Relaxed crystal structures

SrPd5 (P6/mmm), relaxed in PBEsol:
{"group": "P6/mmm", "cell": {"a": 5.358, "c": 4.359}, "sites": [["Sr", "1a", 0, 0, 0], ["Pd", "2c", "1/3", "2/3", 0], ["Pd", "3g", 0.5, 0, 0.5]]}

SrMg2Pd3 (P6/mmm), relaxed in r2SCAN:
{"group": "P6/mmm", "cell": {"a": 5.827, "c": 4.067}, "sites": [["Sr", "1a", 0, 0, 0], ["Mg", "2c", "1/3", "2/3", 0], ["Pd", "3g", 0.5, 0, 0.5]]}

SrGe (Cmcm), relaxed in PBEsol:
{"group": "Cmcm", "cell": {"a": 4.761, "b": 11.334, "c": 4.138}, "sites": [["Sr", "4c", 0, 0.3622, 0.25], ["Ge", "4c", 0, 0.0705, 0.25]]}

SrPd3Zn2 (P6/mmm), relaxed in r2SCAN:
{"group": "P6/mmm", "cell": {"a": 9.879, "c": 3.942}, "sites": [["Sr", "1a", 0, 0, 0], ["Sr", "2d", "1/3", "2/3", 0.5], ["Pd", "6l", 0.1764, 0.3528, 0], ["Pd", "3f", 0.5, 0, 0], ["Zn", "6k", 0.3234, 0, 0.5]]}

SrPd3Zn2 (P-3m1), relaxed in r2SCAN:
{"group": "P-3m1", "cell": {"a": 4.319, "c": 7.001}, "sites": [["Sr", "1a", 0, 0, 0], ["Pd", "1b", 0, 0, 0.5], ["Pd", "2d", "1/3", "2/3", 0.2933], ["Zn", "2d", "1/3", "2/3", 0.6574]]}
